Relaxed structures from a DFT study of HNMe2 adsorbed on bare W(110)

They can include metastable forms and reference structures, such as a clean host or a free molecule. Learned potentials proposed many of the starting structures, and made any amorphous part.

A slab (C2H7NW64), relaxed in r2SCAN+rVV10 with the first 32 atoms held:
74
Lattice="10.9511 0 0 -3.6504 10.3248 0 0 0 28" pbc="T T F"
W 0.913 1.291 5
W 3.65 1.291 5
W 6.388 1.291 5
W 9.126 1.291 5
W 0 3.872 5
W 2.738 3.872 5
W 5.476 3.872 5
W 8.213 3.872 5
W -0.913 6.453 5
W 1.825 6.453 5
W 4.563 6.453 5
W 7.301 6.453 5
W -1.825 9.034 5
W 0.913 9.034 5
W 3.65 9.034 5
W 6.388 9.034 5
W 0 0 7.235
W 2.738 0 7.235
W 5.476 0 7.235
W 8.213 0 7.235
W -0.913 2.581 7.235
W 1.825 2.581 7.235
W 4.563 2.581 7.235
W 7.301 2.581 7.235
W -1.825 5.162 7.235
W 0.913 5.162 7.235
W 3.65 5.162 7.235
W 6.388 5.162 7.235
W -2.738 7.744 7.235
W 0 7.744 7.235
W 2.738 7.744 7.235
W 5.476 7.744 7.235
W 0.913 1.292 9.474
W 3.665 1.28 9.484
W 6.389 1.291 9.476
W 9.129 1.291 9.475
W 0.001 3.872 9.48
W 2.738 3.87 9.473
W 5.475 3.873 9.476
W 8.214 3.872 9.479
W -0.913 6.452 9.478
W 1.826 6.451 9.475
W 4.563 6.454 9.475
W 7.299 6.453 9.48
W -1.827 9.035 9.475
W 0.911 9.034 9.475
W 3.636 9.043 9.485
W 6.388 9.033 9.475
W 0.001 0 11.643
W 8.231 0.012 11.619
W -0.909 2.582 11.646
W 1.826 2.578 11.639
W 4.568 2.594 11.625
W 7.311 2.59 11.632
W 0.912 5.158 11.642
W 3.651 5.162 11.641
W 6.388 5.166 11.644
W 9.125 5.161 11.648
W -0.01 7.733 11.626
W 2.738 7.729 11.625
W 5.474 7.747 11.644
W 8.207 7.743 11.644
W -0.921 10.312 11.624
W 5.466 0 11.782
N 5.571 0.006 14.087
H 6.511 0.394 14.176
H 2.682 8.374 14.332
H 4.766 1.936 14.384
H 3.626 0.6 14.629
H 0.939 8.553 14.629
C 4.654 0.928 14.79
C 1.914 9.02 14.767
H 2.116 9.142 15.837
H 4.875 0.942 15.862

A slab (C2H7NW64), relaxed in rev-vdW-DF2 with the first 32 atoms held:
74
Lattice="10.9873 0 0 -3.6624 10.3589 0 0 0 28.0924" pbc="T T F"
W 0.916 1.295 5.016
W 3.662 1.295 5.016
W 6.409 1.295 5.016
W 9.156 1.295 5.016
W 0 3.885 5.016
W 2.747 3.885 5.016
W 5.494 3.885 5.016
W 8.24 3.885 5.016
W -0.916 6.474 5.016
W 1.831 6.474 5.016
W 4.578 6.474 5.016
W 7.325 6.474 5.016
W -1.831 9.064 5.016
W 0.916 9.064 5.016
W 3.662 9.064 5.016
W 6.409 9.064 5.016
W 0 0 7.259
W 2.747 0 7.259
W 5.494 0 7.259
W 8.24 0 7.259
W -0.916 2.59 7.259
W 1.831 2.59 7.259
W 4.578 2.59 7.259
W 7.325 2.59 7.259
W -1.831 5.179 7.259
W 0.916 5.179 7.259
W 3.662 5.179 7.259
W 6.409 5.179 7.259
W -2.747 7.77 7.259
W 0 7.77 7.259
W 2.747 7.77 7.259
W 5.494 7.77 7.259
W 0.917 1.296 9.501
W 3.678 1.284 9.511
W 6.41 1.295 9.505
W 9.159 1.296 9.502
W 0.001 3.885 9.507
W 2.747 3.883 9.501
W 5.494 3.886 9.504
W 8.241 3.884 9.505
W -0.915 6.474 9.505
W 1.831 6.471 9.502
W 4.578 6.476 9.502
W 7.324 6.474 9.507
W -1.834 9.064 9.503
W 0.914 9.064 9.502
W 3.647 9.074 9.512
W 6.409 9.063 9.501
W 0.002 0 11.674
W 8.259 0.014 11.653
W -0.911 2.59 11.678
W 1.834 2.587 11.67
W 4.585 2.604 11.658
W 7.337 2.601 11.667
W -1.831 5.178 11.68
W 0.916 5.175 11.674
W 3.663 5.179 11.672
W 6.409 5.183 11.677
W -0.01 7.757 11.661
W 2.746 7.755 11.656
W 5.492 7.773 11.675
W 8.235 7.769 11.677
W -0.923 10.346 11.659
W 5.484 0.001 11.809
N 5.605 0.026 14.126
H 6.555 0.421 14.196
H 4.798 1.969 14.411
H 2.722 8.427 14.374
H 3.654 0.626 14.685
H 0.967 8.596 14.687
C 4.692 0.958 14.831
C 1.948 9.074 14.817
H 4.925 0.983 15.91
H 2.158 9.203 15.893

A slab (C2H7NW64), relaxed in vdW-DF2 with the first 32 atoms held:
74
Lattice="11.2424 0 0 -3.7475 10.5994 0 0 0 28.7448" pbc="T T F"
W 0.937 1.325 5.133
W 3.747 1.325 5.133
W 6.558 1.325 5.133
W 9.369 1.325 5.133
W 0 3.975 5.133
W 2.811 3.975 5.133
W 5.622 3.975 5.133
W 8.431 3.975 5.133
W -0.937 6.625 5.133
W 1.873 6.625 5.133
W 4.684 6.625 5.133
W 7.495 6.625 5.133
W -1.874 9.274 5.133
W 0.937 9.274 5.133
W 3.747 9.274 5.133
W 6.558 9.274 5.133
W 0 0 7.428
W 2.811 0 7.428
W 5.622 0 7.428
W 8.431 0 7.428
W -0.937 2.65 7.428
W 1.873 2.65 7.428
W 4.684 2.65 7.428
W 7.495 2.65 7.428
W -1.874 5.299 7.428
W 0.937 5.299 7.428
W 3.747 5.299 7.428
W 6.558 5.299 7.428
W -2.811 7.95 7.428
W 0 7.95 7.428
W 2.811 7.95 7.428
W 5.622 7.95 7.428
W 0.938 1.326 9.725
W 3.765 1.312 9.737
W 6.557 1.323 9.733
W 9.372 1.326 9.727
W 0.001 3.975 9.731
W 2.81 3.973 9.724
W 5.622 3.977 9.727
W 8.432 3.974 9.73
W -0.937 6.625 9.729
W 1.874 6.621 9.725
W 4.685 6.626 9.725
W 7.494 6.625 9.731
W -1.876 9.274 9.727
W 0.936 9.276 9.73
W 3.73 9.286 9.738
W 6.557 9.273 9.726
W 0.001 0 11.949
W 8.451 0.015 11.93
W 1.877 2.647 11.946
W 4.693 2.668 11.929
W 7.507 2.662 11.943
W 0.937 5.295 11.949
W 3.748 5.3 11.947
W -0.011 7.936 11.937
W 2.808 7.933 11.927
W 5.619 7.953 11.95
W -0.946 10.584 11.934
W -0.932 2.651 11.953
W -1.874 5.298 11.957
W 6.558 5.304 11.951
W 8.426 7.949 11.952
W 5.611 0 12.102
N 5.734 0.034 14.537
H 6.677 0.423 14.615
H 4.914 1.979 14.83
H 2.757 8.667 14.814
H 3.785 0.643 15.121
H 1.018 8.839 15.125
C 1.993 9.31 15.248
C 4.813 0.98 15.253
H 5.055 1.013 16.321
H 2.2 9.45 16.314
